Relaxed structures from a DFT study of these cases:
- a large monolayer island on the Al-ended (100) surface of NiAl (Pm-3m); unreconstructed
- the step along [010] on the Al-ended (100) surface of NiAl (Pm-3m); unreconstructed, one layer high
- the step along [011] on the Al-ended (100) surface of NiAl (Pm-3m); unreconstructed, one layer high

They can include metastable forms, forms that only their symmetry keeps from distorting, and reference structures, such as a clean host or a free molecule. Many lattices were held, and may come from another functional.

A slab (14 Al and 13 Ni atoms), relaxed in PBEsol:
27
Lattice="4.0488 0 0 2.0244 6.7141 0 0 0 23.2" pbc="T T F"
Al 4.049 4.888 6.102
Ni 4.049 2.551 6.598
Al 4.049 0.06 6.807
Ni 2.024 4.317 7.231
Al 2.024 1.857 7.598
Ni 4.049 6.132 8.176
Al 4.049 3.692 8.632
Ni 4.049 1.232 8.985
Al 2.024 5.497 9.427
Ni 2.024 3.047 9.89
Al 2.024 0.617 10.288
Ni 4.049 4.893 10.764
Al 4.049 2.436 11.164
Ni 0 0 11.6
Al 2.024 4.278 12.036
Ni 2.024 1.821 12.436
Al 4.049 6.097 12.912
Ni 4.049 3.667 13.31
Al 4.049 1.217 13.773
Ni 2.024 5.482 14.215
Al 2.024 3.022 14.568
Ni 2.024 0.582 15.024
Al 4.049 4.857 15.602
Ni 4.049 2.397 15.969
Al 2.024 6.654 16.393
Ni 2.024 4.163 16.602
Al 2.024 1.827 17.098

A slab (20 Al and 17 Ni atoms), relaxed in PBEsol:
37
Lattice="4.0488 0 0 2.0244 6.7141 0 0 0 28.4" pbc="T T F"
Al 4.049 5.891 6.149
Al 4.049 1.245 6.899
Ni 2.024 5.593 7.301
Al 2.024 3.161 7.617
Ni 2.024 0.681 8.103
Al 4.049 4.897 8.623
Ni 4.049 2.459 8.991
Al 4.049 0.017 9.466
Ni 2.024 4.278 9.861
Al 2.024 1.843 10.295
Ni 4.049 6.113 10.792
Al 4.049 3.662 11.172
Ni 4.049 1.22 11.616
Al 2.024 5.487 12.041
Ni 2.024 3.049 12.473
Al 2.024 0.619 12.914
Ni 4.049 4.883 13.333
Al 4.049 2.444 13.769
Ni 0 0 14.2
Al 2.024 4.27 14.631
Ni 2.024 1.831 15.067
Al 4.049 6.095 15.486
Ni 4.049 3.665 15.927
Al 4.049 1.227 16.359
Ni 2.024 5.494 16.784
Al 2.024 3.052 17.228
Ni 2.024 0.601 17.608
Al 4.049 4.871 18.105
Ni 4.049 2.436 18.539
Al 2.024 6.697 18.934
Ni 2.024 4.255 19.409
Al 2.024 1.817 19.777
Ni 4.049 6.033 20.297
Al 4.049 3.553 20.783
Ni 4.049 1.121 21.099
Al 2.024 5.469 21.501
Al 2.024 0.823 22.251

A slab (15 Al and 12 Ni atoms), relaxed in PBEsol:
27
Lattice="4.0488 0 0 2.0244 6.7141 0 0 0 24.1" pbc="T T F"
Al 5.061 3.749 6.146
Al 3.037 5.812 6.916
Ni 3.037 3.445 7.304
Al 3.037 1.012 7.629
Ni 5.061 5.239 8.12
Al 1.012 2.754 8.624
Ni 1.012 0.318 9.008
Al 3.037 4.588 9.474
Ni 3.037 2.139 9.877
Al 5.061 6.413 10.303
Ni 5.061 3.967 10.795
Al 1.012 1.522 11.173
Ni 3.037 5.802 11.631
Al 3.037 3.357 12.05
Ni 3.037 0.912 12.469
Al 5.061 5.192 12.927
Ni 1.012 2.747 13.305
Al 1.012 0.301 13.797
Ni 3.037 4.575 14.223
Al 3.037 2.126 14.626
Ni 5.061 6.396 15.092
Al 5.061 3.96 15.476
Ni 1.012 1.475 15.98
Al 3.037 5.702 16.471
Ni 3.037 3.269 16.796
Al 3.037 0.902 17.184
Al 1.012 2.965 17.954

A slab (21 Al and 16 Ni atoms), relaxed in PBEsol:
37
Lattice="4.0488 0 0 2.0244 6.7141 0 0 0 29.3" pbc="T T F"
Al 5.061 5.143 6.173
Al 1.012 0.146 6.903
Al 3.037 2.242 7.728
Ni 5.061 6.536 8.18
Al 5.061 4.012 8.6
Ni 1.012 1.537 8.971
Al 3.037 5.796 9.458
Ni 3.037 3.359 9.896
Al 3.037 0.938 10.343
Ni 5.061 5.206 10.773
Al 1.012 2.752 11.186
Ni 1.012 0.304 11.625
Al 3.037 4.582 12.061
Ni 3.037 2.142 12.481
Al 5.061 6.413 12.925
Ni 5.061 3.972 13.349
Al 1.012 1.53 13.784
Ni 3.037 5.796 14.232
Al 3.037 3.357 14.65
Ni 3.037 0.918 15.068
Al 5.061 5.184 15.516
Ni 1.012 2.742 15.951
Al 1.012 0.302 16.375
Ni 3.037 4.572 16.819
Al 3.037 2.132 17.239
Ni 5.061 6.41 17.675
Al 5.061 3.962 18.114
Ni 1.012 1.508 18.527
Al 3.037 5.776 18.957
Ni 3.037 3.355 19.404
Al 3.037 0.919 19.842
Ni 5.061 5.177 20.329
Al 1.012 2.702 20.7
Ni 1.012 0.178 21.12
Al 3.037 4.472 21.572
Al 5.061 6.568 22.397
Al 1.012 1.571 23.127

A slab (16 Al and 11 Ni atoms), relaxed in PBEsol:
27
Lattice="4.0488 0 0 2.0244 6.7141 0 0 0 24.9" pbc="T T F"
Al 2.024 2.988 6.136
Al 4.049 4.709 6.87
Al 4.049 0.097 7.701
Ni 2.024 4.386 8.14
Al 2.024 1.858 8.567
Ni 4.049 6.1 8.935
Al 4.049 3.644 9.417
Ni 4.049 1.207 9.882
Al 2.024 5.504 10.304
Ni 2.024 3.06 10.73
Al 2.024 0.599 11.151
Ni 4.049 4.862 11.59
Al 4.049 2.435 12.019
Ni 0 0 12.45
Al 2.024 4.279 12.881
Ni 2.024 1.852 13.31
Al 4.049 6.115 13.749
Ni 4.049 3.654 14.17
Al 4.049 1.21 14.596
Ni 2.024 5.507 15.018
Al 2.024 3.07 15.483
Ni 2.024 0.614 15.965
Al 4.049 4.856 16.333
Ni 4.049 2.328 16.76
Al 2.024 6.617 17.199
Al 2.024 2.005 18.03
Al 4.049 3.726 18.764

A slab (33 Al and 30 Ni atoms), relaxed in PBEsol:
63
Lattice="4.0488 0 0 2.0244 10.519 0 0 0 29.6" pbc="T T F"
Al 3.037 5.628 6.111
Al 5.061 7.559 6.605
Ni 3.037 3.427 6.997
Al 3.037 9.551 7.143
Ni 1.012 5.238 7.342
Al 3.037 1.022 7.583
Ni 3.037 7.247 7.926
Al 1.012 2.899 8.085
Ni 5.061 9.211 8.399
Al 3.037 4.911 8.812
Ni 1.012 0.592 9.009
Al 5.061 6.826 9.312
Ni 3.037 2.523 9.545
Al 3.037 8.767 9.86
Ni 1.012 4.464 10.126
Al 3.037 0.186 10.383
Ni 3.037 6.44 10.725
Al 1.012 2.135 10.929
Ni 5.061 8.371 11.252
Al 3.037 4.079 11.499
Ni 3.037 10.316 11.773
Al 5.061 6.029 12.058
Ni 3.037 1.748 12.31
Al 3.037 7.99 12.621
Ni 1.012 3.688 12.871
Al 5.061 9.94 13.154
Ni 3.037 5.641 13.43
Al 1.012 1.359 13.693
Ni 5.061 7.599 13.984
Al 3.037 3.305 14.243
Ni 3.037 9.549 14.521
Al 1.012 5.259 14.8
Ni 3.037 0.97 15.079
Al 3.037 7.214 15.357
Ni 1.012 2.92 15.616
Al 5.061 9.16 15.907
Ni 3.037 4.878 16.17
Al 1.012 0.579 16.446
Ni 5.061 6.831 16.729
Al 3.037 2.529 16.979
Ni 3.037 8.771 17.29
Al 1.012 4.49 17.542
Ni 3.037 0.203 17.827
Al 3.037 6.439 18.101
Ni 1.012 2.148 18.348
Al 5.061 8.384 18.671
Ni 3.037 4.079 18.875
Al 3.037 10.333 19.217
Ni 5.061 6.055 19.474
Al 3.037 1.752 19.74
Ni 3.037 7.996 20.055
Al 1.012 3.693 20.288
Ni 5.061 9.927 20.591
Al 3.037 5.608 20.788
Ni 1.012 1.308 21.201
Al 5.061 7.62 21.515
Ni 3.037 3.272 21.674
Al 3.037 9.497 22.017
Ni 5.061 5.281 22.258
Al 3.037 0.968 22.457
Ni 3.037 7.092 22.603
Al 1.012 2.96 22.995
Al 3.037 4.891 23.489

A slab (24 Al and 21 Ni atoms), relaxed in PBEsol:
45
Lattice="4.0488 0 0 2.0244 10.519 0 0 0 24.7" pbc="T T F"
Al 4.049 3.867 6.128
Al 2.024 5.81 6.626
Ni 4.049 1.667 7.009
Al 4.049 7.789 7.169
Ni 2.024 3.484 7.355
Al 2.024 9.784 7.608
Ni 4.049 5.482 7.94
Al 2.024 1.144 8.101
Ni 2.024 7.463 8.433
Al 4.049 3.149 8.827
Ni 4.049 9.355 9.033
Al 2.024 5.072 9.329
Ni 4.049 0.767 9.564
Al 4.049 7.016 9.885
Ni 2.024 2.698 10.144
Al 2.024 8.956 10.415
Ni 4.049 4.688 10.733
Al 2.024 0.38 10.955
Ni 2.024 6.621 11.283
Al 4.049 2.321 11.513
Ni 4.049 8.576 11.815
Al 2.024 4.272 12.059
Ni 0 0 12.35
Al 4.049 6.247 12.641
Ni 2.024 1.943 12.885
Al 2.024 8.198 13.187
Ni 4.049 3.898 13.417
Al 4.049 10.139 13.745
Ni 2.024 5.831 13.967
Al 4.049 1.563 14.285
Ni 4.049 7.821 14.556
Al 2.024 3.503 14.815
Ni 2.024 9.752 15.136
Al 4.049 5.447 15.371
Ni 2.024 1.164 15.667
Al 2.024 7.37 15.873
Ni 4.049 3.056 16.267
Al 4.049 9.375 16.599
Ni 2.024 5.037 16.76
Al 4.049 0.735 17.092
Ni 4.049 7.035 17.345
Al 2.024 2.73 17.531
Ni 2.024 8.852 17.691
Al 4.049 4.708 18.074
Al 2.024 6.652 18.572

A slab (34 Al and 29 Ni atoms), relaxed in PBEsol:
63
Lattice="4.0488 0 0 2.0244 10.519 0 0 0 30.2" pbc="T T F"
Al 4.049 4.408 6.207
Al 2.024 6.628 6.633
Al 4.049 8.521 7.159
Ni 2.024 4.369 7.386
Al 4.049 0.007 7.688
Ni 4.049 6.192 7.93
Al 2.024 2.05 8.09
Ni 2.024 8.224 8.471
Al 4.049 3.901 8.825
Ni 4.049 10.234 8.903
Al 2.024 5.868 9.354
Ni 4.049 1.563 9.55
Al 4.049 7.817 9.868
Ni 2.024 3.485 10.128
Al 2.024 9.749 10.409
Ni 4.049 5.478 10.742
Al 2.024 1.16 10.939
Ni 2.024 7.424 11.274
Al 4.049 3.109 11.514
Ni 4.049 9.344 11.815
Al 2.024 5.059 12.073
Ni 4.049 0.773 12.334
Al 4.049 7.02 12.639
Ni 2.024 2.72 12.893
Al 2.024 8.971 13.185
Ni 4.049 4.671 13.442
Al 2.024 0.389 13.718
Ni 2.024 6.631 14.004
Al 4.049 2.334 14.263
Ni 4.049 8.567 14.561
Al 2.024 4.289 14.82
Ni 0 0 15.1
Al 4.049 6.23 15.38
Ni 2.024 1.952 15.639
Al 2.024 8.185 15.937
Ni 4.049 3.888 16.196
Al 4.049 10.13 16.482
Ni 2.024 5.848 16.758
Al 4.049 1.548 17.015
Ni 4.049 7.799 17.307
Al 2.024 3.499 17.561
Ni 2.024 9.746 17.866
Al 4.049 5.46 18.127
Ni 2.024 1.175 18.385
Al 2.024 7.41 18.686
Ni 4.049 3.095 18.926
Al 4.049 9.359 19.261
Ni 2.024 5.041 19.458
Al 4.049 0.77 19.791
Ni 4.049 7.034 20.072
Al 2.024 2.702 20.332
Ni 2.024 8.956 20.65
Al 4.049 4.651 20.846
Ni 2.024 0.285 21.297
Al 2.024 6.618 21.375
Ni 4.049 2.295 21.729
Al 4.049 8.469 22.11
Ni 2.024 4.327 22.27
Al 2.024 10.512 22.512
Ni 4.049 6.149 22.814
Al 2.024 1.998 23.041
Al 4.049 3.891 23.567
Al 2.024 6.111 23.993

A slab (25 Al and 20 Ni atoms), relaxed in PBEsol:
45
Lattice="4.0488 0 0 2.0244 10.519 0 0 0 25.2" pbc="T T F"
Al 1.012 2.683 6.18
Al 3.037 4.866 6.612
Al 5.061 6.778 7.145
Ni 3.037 2.609 7.361
Al 3.037 8.758 7.674
Ni 1.012 4.45 7.921
Al 3.037 0.287 8.071
Ni 3.037 6.451 8.45
Al 1.012 2.142 8.796
Ni 5.061 8.476 8.907
Al 3.037 4.103 9.332
Ni 3.037 10.321 9.533
Al 5.061 6.066 9.852
Ni 3.037 1.713 10.107
Al 3.037 7.991 10.395
Ni 1.012 3.72 10.71
Al 5.061 9.921 10.928
Ni 3.037 5.67 11.261
Al 1.012 1.352 11.492
Ni 5.061 7.593 11.805
Al 3.037 3.295 12.032
Ni 3.037 9.549 12.326
Al 1.012 5.259 12.6
Ni 3.037 0.97 12.874
Al 3.037 7.224 13.168
Ni 1.012 2.926 13.395
Al 5.061 9.167 13.708
Ni 3.037 4.849 13.939
Al 1.012 0.598 14.272
Ni 5.061 6.799 14.49
Al 3.037 2.528 14.805
Ni 3.037 8.806 15.093
Al 1.012 4.453 15.348
Ni 3.037 0.198 15.667
Al 3.037 6.416 15.868
Ni 1.012 2.043 16.293
Al 5.061 8.377 16.404
Ni 3.037 4.068 16.75
Al 3.037 10.232 17.129
Ni 5.061 6.069 17.279
Al 3.037 1.761 17.526
Ni 3.037 7.91 17.839
Al 1.012 3.741 18.055
Al 3.037 5.653 18.588
Al 5.061 7.836 19.02

A slab (35 Al and 28 Ni atoms), relaxed in PBEsol:
63
Lattice="4.0488 0 0 2.0244 10.519 0 0 0 30.7" pbc="T T F"
Al 1.012 3.57 6.193
Al 3.037 5.357 6.631
Al 5.061 7.576 7.166
Al 3.037 9.501 7.68
Ni 5.061 5.299 7.955
Al 3.037 1.105 8.138
Ni 3.037 7.122 8.366
Al 1.012 2.964 8.777
Ni 5.061 9.292 8.91
Al 3.037 4.852 9.332
Ni 1.012 0.618 9.507
Al 5.061 6.872 9.859
Ni 3.037 2.513 10.139
Al 3.037 8.768 10.362
Ni 1.012 4.509 10.704
Al 3.037 0.186 10.925
Ni 3.037 6.449 11.248
Al 1.012 2.14 11.492
Ni 5.061 8.389 11.794
Al 3.037 4.099 12.057
Ni 3.037 10.32 12.299
Al 5.061 6.056 12.609
Ni 3.037 1.75 12.847
Al 3.037 8.004 13.161
Ni 1.012 3.706 13.417
Al 5.061 9.938 13.7
Ni 3.037 5.662 13.984
Al 1.012 1.355 14.236
Ni 5.061 7.597 14.539
Al 3.037 3.308 14.786
Ni 3.037 9.542 15.097
Al 1.012 5.259 15.35
Ni 3.037 0.977 15.603
Al 3.037 7.211 15.914
Ni 1.012 2.922 16.161
Al 5.061 9.164 16.464
Ni 3.037 4.857 16.716
Al 1.012 0.581 17
Ni 5.061 6.813 17.283
Al 3.037 2.515 17.539
Ni 3.037 8.769 17.853
Al 1.012 4.463 18.091
Ni 3.037 0.199 18.401
Al 3.037 6.42 18.643
Ni 1.012 2.13 18.906
Al 5.061 8.379 19.208
Ni 3.037 4.07 19.452
Al 3.037 10.333 19.775
Ni 5.061 6.01 19.996
Al 3.037 1.751 20.338
Ni 3.037 8.006 20.561
Al 1.012 3.647 20.841
Ni 5.061 9.901 21.193
Al 3.037 5.667 21.368
Ni 1.012 1.227 21.79
Al 5.061 7.555 21.923
Ni 3.037 3.397 22.334
Al 3.037 9.414 22.562
Ni 1.012 5.22 22.745
Al 3.037 1.018 23.02
Al 1.012 2.943 23.534
Al 3.037 5.162 24.069
Al 5.061 6.949 24.507

A slab (26 Al and 19 Ni atoms), relaxed in PBEsol:
45
Lattice="4.0488 0 0 2.0244 10.519 0 0 0 25.8" pbc="T T F"
Al 2.024 1.709 6.245
Al 4.049 3.529 6.663
Al 2.024 5.808 7.194
Al 4.049 7.737 7.706
Ni 2.024 3.516 7.962
Al 2.024 9.882 8.155
Ni 4.049 5.342 8.366
Al 2.024 1.197 8.833
Ni 2.024 7.549 8.928
Al 4.049 3.086 9.366
Ni 4.049 9.372 9.556
Al 2.024 5.1 9.867
Ni 4.049 0.739 10.193
Al 4.049 6.996 10.374
Ni 2.024 2.744 10.739
Al 2.024 8.94 10.956
Ni 4.049 4.686 11.272
Al 2.024 0.383 11.539
Ni 2.024 6.618 11.797
Al 4.049 2.342 12.093
Ni 4.049 8.547 12.332
Al 2.024 4.29 12.631
Ni 0 0 12.9
Al 4.049 6.229 13.169
Ni 2.024 1.972 13.468
Al 2.024 8.177 13.707
Ni 4.049 3.901 14.003
Al 4.049 10.136 14.261
Ni 2.024 5.833 14.528
Al 4.049 1.579 14.844
Ni 4.049 7.775 15.061
Al 2.024 3.523 15.426
Ni 2.024 9.78 15.607
Al 4.049 5.419 15.933
Ni 2.024 1.147 16.244
Al 2.024 7.433 16.434
Ni 4.049 2.97 16.872
Al 4.049 9.322 16.967
Ni 2.024 5.177 17.434
Al 4.049 0.637 17.645
Ni 4.049 7.003 17.838
Al 2.024 2.782 18.094
Al 4.049 4.711 18.606
Al 2.024 6.99 19.137
Al 4.049 8.809 19.555

A slab (40 Al and 36 Ni atoms), relaxed in PBEsol:
76
Lattice="4.0488 0 0 0 12.4791 0 0 0 30.1" pbc="T T F"
Al 3.037 5.227 6.11
Al 1.012 7.181 6.518
Al 3.037 9.167 6.979
Ni 3.037 3.07 7.094
Ni 1.012 4.912 7.366
Al 1.012 11.171 7.43
Al 3.037 0.705 7.781
Ni 3.037 6.91 7.87
Al 1.012 2.599 8.207
Ni 1.012 8.887 8.263
Ni 3.037 10.891 8.698
Al 3.037 4.631 8.846
Ni 1.012 0.315 9.222
Al 1.012 6.57 9.267
Ni 3.037 2.292 9.681
Al 3.037 8.558 9.725
Ni 1.012 4.248 10.184
Al 1.012 10.501 10.175
Al 3.037 12.47 10.615
Ni 3.037 6.257 10.682
Al 1.012 1.958 11.075
Ni 1.012 8.214 11.133
Al 3.037 3.93 11.564
Ni 3.037 10.178 11.592
Al 1.012 5.905 12.039
Ni 1.012 12.144 12.025
Ni 3.037 1.634 12.472
Al 3.037 7.889 12.516
Ni 1.012 3.601 12.955
Al 1.012 9.855 12.972
Ni 3.037 5.581 13.418
Al 3.037 11.827 13.423
Al 1.012 1.311 13.877
Ni 1.012 7.554 13.904
Al 3.037 3.274 14.341
Ni 3.037 9.529 14.364
Al 1.012 5.251 14.812
Ni 1.012 11.502 14.816
Ni 3.037 0.977 15.284
Al 3.037 7.228 15.288
Ni 1.012 2.95 15.736
Al 1.012 9.205 15.759
Ni 3.037 4.926 16.196
Al 3.037 11.169 16.223
Al 1.012 0.652 16.677
Ni 1.012 6.898 16.682
Al 3.037 2.624 17.128
Ni 3.037 8.878 17.145
Al 1.012 4.59 17.584
Ni 1.012 10.845 17.628
Ni 3.037 0.335 18.075
Al 3.037 6.574 18.061
Ni 1.012 2.301 18.508
Al 1.012 8.549 18.536
Ni 3.037 4.265 18.967
Al 3.037 10.521 19.025
Ni 1.012 6.223 19.418
Al 1.012 0.009 19.485
Al 3.037 1.978 19.925
Ni 3.037 8.231 19.916
Al 1.012 3.921 20.375
Ni 1.012 10.187 20.419
Al 3.037 5.909 20.833
Ni 3.037 12.164 20.878
Al 1.012 7.848 21.254
Ni 1.012 1.589 21.402
Ni 3.037 3.592 21.837
Al 3.037 9.88 21.893
Ni 1.012 5.569 22.23
Al 1.012 11.774 22.319
Al 3.037 1.308 22.67
Ni 3.037 7.567 22.734
Ni 1.012 9.409 23.006
Al 1.012 3.312 23.121
Al 3.037 5.299 23.582
Al 1.012 7.252 23.99

A slab (29 Al and 25 Ni atoms), relaxed in PBEsol:
54
Lattice="4.0488 0 0 0 12.4791 0 0 0 25" pbc="T T F"
Al 0 3.602 6.109
Al 2.024 5.543 6.523
Al 0 7.549 6.987
Ni 0 1.439 7.088
Ni 2.024 3.261 7.36
Al 2.024 9.54 7.442
Al 0 11.551 7.794
Ni 0 5.289 7.873
Al 2.024 0.959 8.207
Ni 2.024 7.252 8.268
Ni 0 9.261 8.716
Al 0 2.995 8.841
Ni 2.024 11.169 9.24
Al 2.024 4.927 9.26
Ni 0 0.657 9.688
Al 0 6.926 9.725
Ni 2.024 2.601 10.186
Al 2.024 8.866 10.182
Al 0 10.836 10.632
Ni 0 4.612 10.679
Al 2.024 0.319 11.092
Ni 2.024 6.565 11.134
Al 0 2.285 11.568
Ni 0 8.536 11.607
Al 2.024 4.257 12.029
Ni 2.024 10.51 12.043
Ni 0 0 12.5
Al 0 6.24 12.5
Ni 2.024 1.969 12.957
Al 2.024 8.223 12.971
Ni 0 3.944 13.393
Al 0 10.194 13.432
Ni 2.024 5.915 13.866
Al 2.024 12.16 13.908
Ni 0 7.867 14.321
Al 0 1.643 14.368
Al 2.024 3.613 14.818
Ni 2.024 9.878 14.814
Al 0 5.553 15.275
Ni 0 11.822 15.312
Al 2.024 7.552 15.74
Ni 2.024 1.31 15.76
Al 0 9.484 16.159
Ni 0 3.218 16.284
Ni 2.024 5.227 16.732
Al 2.024 11.52 16.793
Ni 0 7.191 17.127
Al 0 0.928 17.206
Al 2.024 2.939 17.558
Ni 2.024 9.218 17.64
Ni 0 11.041 17.912
Al 0 4.93 18.013
Al 2.024 6.936 18.477
Al 0 8.877 18.891

A slab (41 Al and 35 Ni atoms), relaxed in PBEsol:
76
Lattice="4.0488 0 0 0 12.4791 0 0 0 30.6" pbc="T T F"
Al 0 4.003 6.228
Al 2.024 6.243 6.547
Al 0 8.158 6.988
Ni 2.024 4.024 7.41
Al 2.024 10.163 7.446
Ni 0 5.882 7.868
Al 0 12.172 7.883
Al 2.024 1.735 8.203
Ni 2.024 7.907 8.327
Ni 0 9.881 8.72
Al 0 3.619 8.862
Ni 2.024 11.904 9.139
Al 2.024 5.603 9.305
Ni 0 1.311 9.682
Al 0 7.567 9.739
Ni 2.024 3.264 10.179
Al 2.024 9.559 10.19
Al 0 11.492 10.633
Ni 0 5.273 10.711
Al 2.024 0.974 11.088
Ni 2.024 7.253 11.15
Al 0 2.944 11.579
Ni 0 9.209 11.599
Al 2.024 4.921 12.052
Ni 2.024 11.164 12.063
Ni 0 0.646 12.492
Al 0 6.915 12.531
Ni 2.024 2.613 12.971
Al 2.024 8.88 12.994
Ni 0 4.602 13.435
Al 0 10.84 13.45
Al 2.024 0.326 13.9
Ni 2.024 6.576 13.902
Al 0 2.293 14.358
Ni 0 8.538 14.389
Al 2.024 4.268 14.826
Ni 2.024 10.515 14.852
Ni 0 0 15.3
Al 0 6.24 15.3
Ni 2.024 1.964 15.748
Al 2.024 8.211 15.774
Ni 0 3.941 16.211
Al 0 10.186 16.242
Ni 2.024 5.903 16.698
Al 2.024 12.153 16.7
Al 0 1.639 17.15
Ni 0 7.877 17.165
Al 2.024 3.599 17.606
Ni 2.024 9.866 17.629
Al 0 5.564 18.069
Ni 0 11.833 18.108
Ni 2.024 1.315 18.537
Al 2.024 7.558 18.548
Ni 0 3.27 19.001
Al 0 9.535 19.021
Ni 2.024 5.226 19.45
Al 2.024 11.505 19.512
Ni 0 7.206 19.889
Al 0 0.987 19.967
Al 2.024 2.92 20.41
Ni 2.024 9.215 20.421
Al 0 4.912 20.861
Ni 0 11.168 20.918
Al 2.024 6.876 21.295
Ni 2.024 0.575 21.461
Al 0 8.86 21.738
Ni 0 2.598 21.88
Ni 2.024 4.572 22.273
Al 2.024 10.744 22.397
Al 0 0.307 22.717
Ni 0 6.597 22.732
Al 2.024 2.316 23.154
Ni 2.024 8.455 23.19
Al 0 4.321 23.612
Al 2.024 6.236 24.053
Al 0 8.476 24.372

A slab (30 Al and 24 Ni atoms), relaxed in PBEsol:
54
Lattice="4.0488 0 0 0 12.4791 0 0 0 25.5" pbc="T T F"
Al 1.012 2.352 6.221
Al 3.037 4.605 6.546
Al 1.012 6.518 6.993
Ni 3.037 2.381 7.398
Al 3.037 8.525 7.455
Ni 1.012 4.235 7.863
Al 1.012 10.541 7.898
Al 3.037 0.095 8.21
Ni 3.037 6.266 8.333
Ni 1.012 8.246 8.721
Al 1.012 1.973 8.856
Ni 3.037 10.265 9.15
Al 3.037 3.956 9.296
Al 1.012 5.923 9.735
Ni 1.012 12.157 9.703
Ni 3.037 1.624 10.188
Al 3.037 7.919 10.192
Al 1.012 9.852 10.645
Ni 1.012 3.624 10.701
Al 3.037 11.812 11.103
Ni 3.037 5.596 11.151
Al 1.012 1.304 11.588
Ni 1.012 7.555 11.605
Al 3.037 3.273 12.051
Ni 3.037 9.517 12.085
Al 1.012 5.255 12.521
Ni 1.012 11.495 12.512
Ni 3.037 0.984 12.988
Al 3.037 7.224 12.979
Ni 1.012 2.962 13.415
Al 1.012 9.206 13.449
Ni 3.037 4.924 13.895
Al 3.037 11.176 13.912
Ni 1.012 6.883 14.349
Al 1.012 0.667 14.397
Ni 3.037 8.855 14.799
Al 3.037 2.627 14.855
Al 1.012 4.561 15.308
Ni 1.012 10.855 15.312
Ni 3.037 0.322 15.797
Al 3.037 6.556 15.765
Al 1.012 8.524 16.204
Ni 1.012 2.214 16.35
Al 3.037 10.507 16.644
Ni 3.037 4.233 16.779
Ni 1.012 6.213 17.167
Al 1.012 12.384 17.29
Al 3.037 1.939 17.602
Ni 3.037 8.244 17.637
Al 1.012 3.954 18.045
Ni 1.012 10.098 18.102
Al 3.037 5.961 18.507
Al 1.012 7.875 18.954
Al 3.037 10.127 19.279

A slab (42 Al and 34 Ni atoms), relaxed in PBEsol:
76
Lattice="4.0488 0 0 0 12.4791 0 0 0 31" pbc="T T F"
Al 1.012 3.112 6.203
Al 3.037 4.944 6.557
Al 1.012 7.192 6.972
Al 3.037 9.131 7.417
Al 1.012 11.179 7.838
Ni 1.012 4.963 7.869
Al 3.037 0.812 8.208
Ni 3.037 6.819 8.224
Ni 1.012 8.89 8.725
Al 1.012 2.674 8.81
Ni 3.037 10.953 9.045
Al 3.037 4.581 9.278
Ni 1.012 0.356 9.629
Al 1.012 6.596 9.721
Al 3.037 8.564 10.141
Ni 3.037 2.277 10.183
Al 1.012 10.522 10.587
Ni 1.012 4.291 10.668
Al 3.037 12.459 11.047
Ni 3.037 6.255 11.127
Al 1.012 1.961 11.552
Ni 1.012 8.237 11.559
Al 3.037 3.941 12.032
Ni 3.037 10.191 12.029
Al 1.012 5.93 12.495
Ni 1.012 12.136 12.453
Ni 3.037 1.627 12.921
Al 3.037 7.903 12.954
Ni 1.012 3.619 13.405
Al 1.012 9.861 13.419
Ni 3.037 5.593 13.885
Al 3.037 11.822 13.871
Al 1.012 1.303 14.324
Ni 1.012 7.554 14.336
Al 3.037 3.279 14.794
Ni 3.037 9.535 14.826
Al 1.012 5.25 15.266
Ni 1.012 11.495 15.283
Ni 3.037 0.984 15.717
Al 3.037 7.229 15.734
Ni 1.012 2.944 16.174
Al 1.012 9.2 16.206
Ni 3.037 4.925 16.664
Al 3.037 11.176 16.676
Al 1.012 0.657 17.129
Ni 1.012 6.886 17.115
Al 3.037 2.618 17.581
Ni 3.037 8.86 17.595
Al 1.012 4.576 18.046
Ni 1.012 10.852 18.079
Ni 3.037 0.343 18.547
Al 3.037 6.549 18.505
Ni 1.012 2.288 18.971
Al 1.012 8.538 18.968
Ni 3.037 4.242 19.441
Al 3.037 10.519 19.448
Ni 1.012 6.224 19.873
Al 1.012 0.02 19.953
Ni 3.037 8.188 20.332
Al 3.037 1.957 20.413
Ni 1.012 10.202 20.817
Al 1.012 3.915 20.859
Al 3.037 5.883 21.279
Ni 3.037 12.123 21.371
Al 1.012 7.898 21.722
Ni 1.012 1.527 21.955
Al 3.037 9.805 22.19
Ni 3.037 3.589 22.275
Ni 1.012 5.66 22.776
Al 1.012 11.668 22.792
Ni 3.037 7.516 23.131
Al 3.037 1.3 23.162
Al 1.012 3.348 23.583
Al 3.037 5.287 24.028
Al 1.012 7.535 24.443
Al 3.037 9.367 24.797

A slab (31 Al and 23 Ni atoms), relaxed in PBEsol:
54
Lattice="4.0488 0 0 0 12.4791 0 0 0 25.9" pbc="T T F"
Al 2.024 1.377 6.247
Al 0 3.22 6.579
Al 2.024 5.543 6.98
Al 0 7.464 7.416
Al 2.024 9.561 7.848
Ni 2.024 3.296 7.863
Ni 0 5.132 8.207
Al 0 11.654 8.224
Ni 2.024 7.272 8.714
Al 2.024 1.026 8.854
Ni 0 9.298 9.042
Al 0 2.921 9.295
Al 2.024 4.949 9.708
Ni 2.024 11.191 9.672
Al 0 6.905 10.125
Ni 0 0.626 10.228
Al 2.024 8.87 10.586
Ni 2.024 2.653 10.689
Ni 0 4.608 11.116
Al 0 10.806 11.059
Al 2.024 0.323 11.582
Ni 2.024 6.578 11.559
Ni 0 8.519 12.016
Al 0 2.305 12.055
Al 2.024 4.287 12.502
Ni 2.024 10.475 12.464
Ni 0 0 12.95
Al 0 6.24 12.95
Ni 2.024 2.004 13.436
Al 2.024 8.192 13.398
Al 0 10.174 13.845
Ni 0 3.96 13.884
Ni 2.024 5.901 14.341
Al 2.024 12.156 14.318
Al 0 1.673 14.841
Ni 0 7.871 14.784
Ni 2.024 9.826 15.211
Al 2.024 3.609 15.314
Ni 0 11.853 15.672
Al 0 5.574 15.775
Ni 2.024 1.288 16.228
Al 2.024 7.53 16.192
Al 0 9.558 16.605
Ni 0 3.181 16.858
Al 2.024 11.453 17.046
Ni 2.024 5.207 17.186
Al 0 0.825 17.676
Ni 0 7.347 17.693
Ni 2.024 9.183 18.037
Al 2.024 2.918 18.052
Al 0 5.015 18.484
Al 2.024 6.936 18.92
Al 0 9.259 19.321
Al 2.024 11.102 19.653
